Relaxed structures: Ta5GaSi2

In Ta5GaSi2, one Ga atom in 4 was replaced by Zn, Cd or Sn. All runs used one cell of 32 atoms, in which the atoms and the lattice relaxed.

Ta5GaSi2 (Fmmm), relaxed in r2SCAN:
{"group": "Fmmm", "cell": {"a": 9.299, "b": 9.301, "c": 11.896}, "sites": [["Ga", "8f", 0.25, 0.25, 0.25], ["Si", "8g", 0.1299, 0, 0], ["Si", "8h", 0, 0.1299, 0.5], ["Ta", "8e", 0.25, 0.25, 0], ["Ta", "16m", 0, 0.1642, 0.1487], ["Ta", "16n", 0.1642, 0, 0.3513]]}

Ta5GaSi2 (Fmmm), relaxed in PBEsol:
{"group": "Fmmm", "cell": {"a": 9.264, "b": 9.265, "c": 11.839}, "sites": [["Ga", "8f", 0.25, 0.25, 0.25], ["Si", "8g", 0.1306, 0, 0], ["Si", "8h", 0, 0.1306, 0.5], ["Ta", "8e", 0.25, 0.25, 0], ["Ta", "16m", 0, 0.1636, 0.1491], ["Ta", "16n", 0.1637, 0, 0.3508]]}

Zn substituting for Ga in Ta5GaSi2 (Fmmm), 1 in 4, relaxed in r2SCAN:
{"group": "C222", "cell": {"a": 9.301, "b": 11.888, "c": 9.302}, "sites": [["Ga", "2a", 0, 0, 0], ["Ga", "2c", 0, 0.5, 0.5], ["Ga", "2d", 0, 0, 0.5], ["Si", "4k", 0.25, 0.25, 0.6206], ["Si", "4k", 0.25, 0.25, 0.8804], ["Si", "8l", 0.1201, 0.2501, 0.2496], ["Ta", "4g", 0, 0.2507, 0], ["Ta", "4h", 0, 0.25, 0.5], ["Ta", "8l", 0.0859, 0.1015, 0.7502], ["Ta", "8l", 0.0861, 0.3989, 0.7503], ["Ta", "8l", 0.2499, 0.399, 0.086], ["Ta", "8l", 0.25, 0.3985, 0.4142], ["Zn", "2b", 0, 0.5, 0]]}

Zn substituting for Ga in Ta5GaSi2 (Fmmm), 1 in 4, relaxed in PBEsol:
{"group": "C222", "cell": {"a": 9.269, "b": 11.817, "c": 9.269}, "sites": [["Ga", "2a", 0, 0, 0], ["Ga", "2c", 0, 0.5, 0.5], ["Ga", "2d", 0, 0, 0.5], ["Si", "4k", 0.25, 0.25, 0.6198], ["Si", "4k", 0.25, 0.25, 0.8812], ["Si", "8l", 0.1194, 0.2501, 0.2497], ["Ta", "4g", 0, 0.251, 0], ["Ta", "4h", 0, 0.25, 0.5], ["Ta", "8l", 0.0864, 0.1009, 0.7502], ["Ta", "8l", 0.0866, 0.3995, 0.7503], ["Ta", "8l", 0.2498, 0.3996, 0.0865], ["Ta", "8l", 0.25, 0.399, 0.4137], ["Zn", "2b", 0, 0.5, 0]]}

Cd substituting for Ga in Ta5GaSi2 (Fmmm), 1 in 4, relaxed in r2SCAN:
{"group": "C222", "cell": {"a": 9.341, "b": 11.911, "c": 9.341}, "sites": [["Cd", "2b", 0, 0.5, 0], ["Ga", "2a", 0, 0, 0], ["Ga", "2c", 0, 0.5, 0.5], ["Ga", "2d", 0, 0, 0.5], ["Si", "4k", 0.25, 0.25, 0.619], ["Si", "4k", 0.25, 0.25, 0.8794], ["Si", "8l", 0.1199, 0.2511, 0.2503], ["Ta", "4g", 0, 0.25, 0], ["Ta", "4h", 0, 0.2494, 0.5], ["Ta", "8l", 0.0859, 0.1016, 0.7498], ["Ta", "8l", 0.0874, 0.3973, 0.7443], ["Ta", "8l", 0.244, 0.1029, 0.0869], ["Ta", "8l", 0.2494, 0.1013, 0.4139]]}

Cd substituting for Ga in Ta5GaSi2 (Fmmm), 1 in 4, relaxed in PBEsol:
{"group": "C222", "cell": {"a": 9.307, "b": 11.842, "c": 9.307}, "sites": [["Cd", "2b", 0, 0.5, 0], ["Ga", "2a", 0, 0, 0], ["Ga", "2c", 0, 0.5, 0.5], ["Ga", "2d", 0, 0, 0.5], ["Si", "4k", 0.25, 0.25, 0.6182], ["Si", "4k", 0.25, 0.25, 0.8802], ["Si", "8l", 0.1191, 0.2511, 0.2502], ["Ta", "4g", 0, 0.2504, 0], ["Ta", "4h", 0, 0.2493, 0.5], ["Ta", "8l", 0.0864, 0.1011, 0.7498], ["Ta", "8l", 0.0879, 0.3979, 0.7443], ["Ta", "8l", 0.2441, 0.1023, 0.0874], ["Ta", "8l", 0.2495, 0.1008, 0.4134]]}

Sn substituting for Ga in Ta5GaSi2 (Fmmm), 1 in 4, relaxed in r2SCAN:
{"group": "C222", "cell": {"a": 9.342, "b": 11.93, "c": 9.341}, "sites": [["Ga", "2a", 0, 0, 0], ["Ga", "2c", 0, 0.5, 0.5], ["Ga", "2d", 0, 0, 0.5], ["Si", "4k", 0.25, 0.25, 0.6181], ["Si", "4k", 0.25, 0.25, 0.8784], ["Si", "8l", 0.1198, 0.2507, 0.251], ["Sn", "2b", 0, 0.5, 0], ["Ta", "4g", 0, 0.2485, 0], ["Ta", "4h", 0, 0.2494, 0.5], ["Ta", "8l", 0.086, 0.1013, 0.7492], ["Ta", "8l", 0.087, 0.3967, 0.7438], ["Ta", "8l", 0.2438, 0.1037, 0.0871], ["Ta", "8l", 0.2493, 0.101, 0.4136]]}

Sn substituting for Ga in Ta5GaSi2 (Fmmm), 1 in 4, relaxed in PBEsol:
{"group": "C222", "cell": {"a": 9.306, "b": 11.874, "c": 9.304}, "sites": [["Ga", "2a", 0, 0, 0], ["Ga", "2c", 0, 0.5, 0.5], ["Ga", "2d", 0, 0, 0.5], ["Si", "4k", 0.25, 0.25, 0.6173], ["Si", "4k", 0.25, 0.25, 0.8792], ["Si", "8l", 0.119, 0.2508, 0.251], ["Sn", "2b", 0, 0.5, 0], ["Ta", "4g", 0, 0.2483, 0], ["Ta", "4h", 0, 0.2495, 0.5], ["Ta", "8l", 0.0865, 0.1008, 0.7493], ["Ta", "8l", 0.0876, 0.3972, 0.7438], ["Ta", "8l", 0.2438, 0.1031, 0.0876], ["Ta", "8l", 0.2493, 0.1004, 0.413]]}
